Relaxed structures from a DFT study of one CO2 molecule in amorphous SiO2 of ordinary density, built by bond switching

They can include metastable forms, forms that only their symmetry keeps from distorting, and reference structures, such as a clean host or a free molecule. Many lattices were held, and may come from another functional. Learned potentials proposed many of the starting structures, and made any amorphous part.

A cell of the film with one added CO2 (1 C, 74 O and 36 Si atoms), relaxed in r2SCAN+rVV10:
111
Lattice="11.4736 -0.0579 0.1384 -0.0578 11.8644 0.1829 0.1383 0.1832 11.6445" pbc="T T T"
O 4.289 7.292 0.306
O 6.004 10.307 0.276
O 9.329 9.695 0.499
Si 4.95 3.139 0.73
O 6.526 2.826 0.79
O 9.527 4.347 0.758
Si 0.63 1.037 0.886
O 11.33 2.383 0.898
O 11.03 11.6 1.014
O 8.823 1.814 1.103
O 4.809 4.625 1.367
Si 9.941 2.949 1.474
O 4.131 2.044 1.615
O 2.128 8.266 1.586
Si 3.688 7.863 1.678
Si 10.215 10.367 1.66
Si 5.704 10.201 1.855
O 4.477 9.2 2.108
O 11.229 9.237 2.207
O 1.296 0.876 2.334
O 1.949 4.126 2.271
O 5.395 11.687 2.375
Si 1.174 8.924 2.72
O 6.943 9.614 2.696
Si 4.64 1.056 2.805
Si 4.875 5.415 2.787
O 3.866 6.669 2.765
O 9.234 10.856 2.868
O 10.189 3.23 3.035
O 6.353 6.015 3.187
C 1.872 3.597 3.311
O 1.873 10.266 3.289
O 3.425 0.497 3.708
O 5.643 1.919 3.722
O 8.906 5.425 3.711
Si 8.146 9.962 3.691
Si 1.86 11.83 3.696
O 1.008 7.823 3.886
O 4.483 4.338 3.956
Si 10.105 4.414 4.118
O 11.45 5.32 4.209
O 8.877 8.578 4.154
O 1.795 3.062 4.347
Si 7.413 5.486 4.3
Si 5.516 3.258 4.609
O 6.965 3.966 4.657
O 1.046 0.152 4.853
Si 0.401 6.717 4.875
O 7.623 10.648 5.088
O 10.802 9.927 5.277
O 9.849 3.66 5.514
Si 9.792 8.667 5.499
O 10.002 0.551 5.658
O 7.474 6.296 5.716
O 10.561 7.283 5.751
O 1.443 6.342 6.031
Si 11.189 11.356 5.952
O 5.058 2.816 6.087
O 7.441 1.772 6.353
Si 8.85 1.026 6.722
Si 7.75 10.219 6.676
O 5.337 0.3 6.826
O 8.834 9.02 6.76
Si 5.933 1.787 6.98
Si 9.806 3.647 7.12
Si 7.487 5.771 7.258
O 3.666 6.314 7.324
O 6.342 9.792 7.336
O 0.121 11.071 7.333
Si 2.088 6.646 7.468
O 8.303 11.485 7.544
O 8.618 4.652 7.564
O 6.033 5.146 7.568
O 9.557 2.133 7.67
O 11.255 4.083 7.657
O 3.786 10.207 7.741
O 1.992 8.216 7.845
Si 5.247 10.846 7.933
Si 4.612 5.422 8.266
O 7.73 6.994 8.269
O 5.763 2.218 8.548
O 3.87 4.025 8.511
O 1.395 5.783 8.663
Si 2.84 9.307 8.688
Si 0.412 11.105 8.915
Si 0.398 4.537 8.959
O 0.669 0.799 9.1
O 3.22 1.635 9.199
Si 4.408 2.731 9.301
O 1.741 10.282 9.358
O 5.6 11.244 9.473
O 1.187 3.305 9.651
O 4.794 6.141 9.702
O 3.865 8.618 9.736
Si 1.723 1.781 9.816
O 10.645 10.401 9.833
Si 7.869 7.273 9.852
O 10.598 4.913 10.003
O 9.121 8.253 10.107
O 8.042 10.603 10.084
Si 4.898 7.577 10.426
O 6.48 7.964 10.364
O 8.475 3.258 10.489
Si 9.346 9.788 10.537
O 8.186 5.882 10.627
Si 6.718 11.3 10.648
O 4.64 3.174 10.835
Si 9.234 4.673 10.838
O 7.197 0.938 10.92
O 1.867 1.293 11.357
Si 7.82 2.253 11.607

A cell of the film with one added CO2 (1 C, 74 O and 36 Si atoms), relaxed in r2SCAN+rVV10:
111
Lattice="11.4736 -0.0579 0.1384 -0.0578 11.8644 0.1829 0.1383 0.1832 11.6445" pbc="T T T"
O 4.333 7.368 0.287
O 6.049 10.412 0.267
O 9.402 9.756 0.496
Si 5.005 3.233 0.716
O 6.584 2.932 0.791
O 9.566 4.431 0.751
Si 0.67 1.131 0.876
O 11.393 2.494 0.92
O 11.047 11.716 0.964
O 8.879 1.891 1.06
O 4.827 4.707 1.37
Si 9.98 3.031 1.466
O 4.173 2.13 1.576
O 2.187 8.361 1.571
Si 10.274 10.474 1.643
Si 3.744 7.944 1.662
Si 5.748 10.298 1.846
O 4.544 9.271 2.094
O 11.318 9.382 2.212
O 1.323 0.9 2.315
O 5.402 11.77 2.373
Si 1.249 9.018 2.72
O 6.997 9.73 2.685
Si 4.671 1.163 2.785
Si 4.917 5.499 2.79
O 3.907 6.753 2.753
O 9.293 10.96 2.852
O 10.179 3.292 3.033
O 6.403 6.095 3.169
O 1.982 10.33 3.323
O 3.458 0.635 3.715
O 5.696 2.023 3.682
O 8.964 5.516 3.702
Si 8.206 10.065 3.675
Si 1.917 11.903 3.685
O 1.068 7.902 3.867
O 4.537 4.435 3.967
O 0.037 5.456 4.016
Si 10.165 4.496 4.094
O 8.936 8.676 4.127
Si 7.469 5.574 4.283
O 1.826 3.191 4.564
Si 5.577 3.349 4.59
O 7.027 4.054 4.652
O 1.097 0.239 4.84
Si 0.455 6.782 4.839
O 7.689 10.743 5.077
O 10.864 10.007 5.268
O 9.929 3.756 5.505
Si 9.85 8.745 5.474
O 10.061 0.638 5.647
C 1.915 2.786 5.656
O 7.521 6.394 5.696
O 10.613 7.357 5.711
Si 11.242 11.436 5.945
O 1.478 6.403 6.016
O 5.106 2.884 6.058
O 7.492 1.846 6.335
Si 8.905 1.109 6.711
O 2.001 2.378 6.747
O 8.892 9.097 6.736
Si 7.813 10.3 6.662
O 5.385 0.377 6.81
Si 5.983 1.863 6.961
Si 9.847 3.742 7.108
Si 7.528 5.864 7.235
O 3.704 6.392 7.303
O 6.404 9.874 7.319
O 0.176 11.165 7.326
Si 2.127 6.728 7.448
O 8.653 4.74 7.542
O 6.073 5.235 7.535
O 8.367 11.564 7.535
O 9.605 2.225 7.653
O 11.29 4.185 7.657
O 3.844 10.278 7.72
O 2.036 8.3 7.817
Si 5.302 10.923 7.916
Si 4.657 5.505 8.244
O 7.769 7.08 8.255
O 5.817 2.304 8.525
O 3.923 4.104 8.489
O 1.443 5.87 8.653
Si 2.888 9.386 8.665
Si 0.467 11.195 8.909
Si 0.446 4.624 8.957
O 0.726 0.882 9.108
O 3.293 1.714 9.233
Si 4.469 2.819 9.29
O 1.796 10.365 9.338
O 5.657 11.32 9.455
O 1.24 3.394 9.646
O 4.847 6.226 9.678
O 3.906 8.694 9.718
Si 1.782 1.871 9.81
Si 7.912 7.368 9.836
O 10.701 10.485 9.823
O 10.65 5.005 10.006
O 9.16 8.354 10.082
O 8.106 10.719 10.1
O 6.523 8.057 10.349
Si 4.943 7.66 10.407
O 8.512 3.363 10.468
Si 9.402 9.881 10.533
O 8.239 5.984 10.619
Si 6.764 11.401 10.638
O 4.722 3.293 10.812
Si 9.279 4.769 10.831
O 7.214 1.05 10.898
O 1.914 1.395 11.357
Si 7.861 2.354 11.586

A cell of the film with one added CO2 (1 C, 74 O and 36 Si atoms), relaxed in r2SCAN+rVV10:
111
Lattice="11.4736 -0.0579 0.1384 -0.0578 11.8644 0.1829 0.1383 0.1832 11.6445" pbc="T T T"
O 4.272 7.192 0.302
O 6.001 10.204 0.295
O 9.349 9.557 0.524
Si 4.936 3.06 0.715
O 6.512 2.744 0.786
O 9.5 4.256 0.755
Si 0.588 0.953 0.874
O 11.335 2.329 0.946
O 10.942 11.567 0.922
O 8.814 1.719 1.077
O 4.78 4.539 1.362
Si 9.913 2.861 1.479
O 4.092 1.983 1.591
O 2.14 8.217 1.597
Si 10.213 10.322 1.648
Si 3.683 7.755 1.679
Si 5.684 10.124 1.873
O 4.517 9.053 2.139
O 11.296 9.278 2.223
O 1.214 0.665 2.315
O 5.273 11.601 2.33
O 3.817 6.543 2.748
O 6.941 9.612 2.73
Si 4.588 0.999 2.786
Si 4.844 5.306 2.796
Si 1.198 8.86 2.751
O 9.246 10.81 2.866
O 10.103 3.123 3.047
O 6.319 5.92 3.195
O 1.95 10.145 3.406
O 3.358 0.52 3.713
O 5.638 1.825 3.688
O 8.892 5.345 3.725
Si 8.163 9.926 3.707
Si 1.841 11.736 3.716
O 0.955 7.709 3.846
O 4.459 4.224 3.957
Si 10.085 4.315 4.12
O 8.879 8.524 4.144
O 11.449 5.189 4.2
Si 7.392 5.393 4.3
Si 5.505 3.151 4.597
O 6.951 3.87 4.654
O 1.032 0.086 4.873
Si 0.384 6.6 4.855
O 4.832 10.105 4.876
C 4.213 9.129 5.042
O 7.681 10.6 5.121
O 3.601 8.149 5.206
O 10.818 9.834 5.285
O 9.827 3.567 5.52
Si 9.797 8.576 5.49
O 9.999 0.459 5.684
O 7.44 6.212 5.713
O 10.539 7.175 5.721
O 1.413 6.252 6.032
Si 11.184 11.264 5.97
O 5.051 2.697 6.073
O 7.437 1.668 6.364
Si 8.849 0.935 6.747
Si 7.778 10.135 6.7
O 8.852 8.927 6.764
O 5.335 0.2 6.857
Si 5.928 1.688 6.984
Si 9.783 3.565 7.124
Si 7.46 5.685 7.254
O 3.639 6.231 7.345
O 0.119 10.972 7.348
O 6.37 9.696 7.356
Si 2.061 6.566 7.464
O 8.593 4.568 7.563
O 6.007 5.056 7.56
O 8.318 11.395 7.587
O 9.545 2.054 7.687
O 11.234 4.004 7.655
O 3.806 10.079 7.737
O 1.959 8.135 7.853
Si 5.26 10.74 7.948
Si 4.589 5.329 8.267
O 7.703 6.908 8.266
O 5.751 2.135 8.547
O 3.846 3.93 8.496
O 1.368 5.705 8.663
Si 2.831 9.21 8.691
Si 0.409 11.012 8.929
Si 0.377 4.456 8.957
O 0.653 0.71 9.107
O 3.204 1.546 9.205
Si 4.393 2.644 9.293
O 1.757 10.212 9.36
O 5.599 11.125 9.492
O 1.167 3.221 9.646
O 4.789 6.037 9.707
O 3.846 8.511 9.739
Si 1.705 1.699 9.817
Si 7.85 7.185 9.848
O 10.655 10.288 9.851
O 10.577 4.825 10.004
O 9.105 8.16 10.104
O 8.056 10.523 10.127
Si 4.885 7.476 10.425
O 6.463 7.877 10.362
O 8.45 3.172 10.477
O 8.164 5.794 10.623
Si 9.352 9.685 10.559
Si 6.713 11.201 10.669
O 4.632 3.105 10.819
Si 9.21 4.584 10.834
O 7.164 0.85 10.924
O 1.843 1.225 11.362
Si 7.799 2.166 11.598
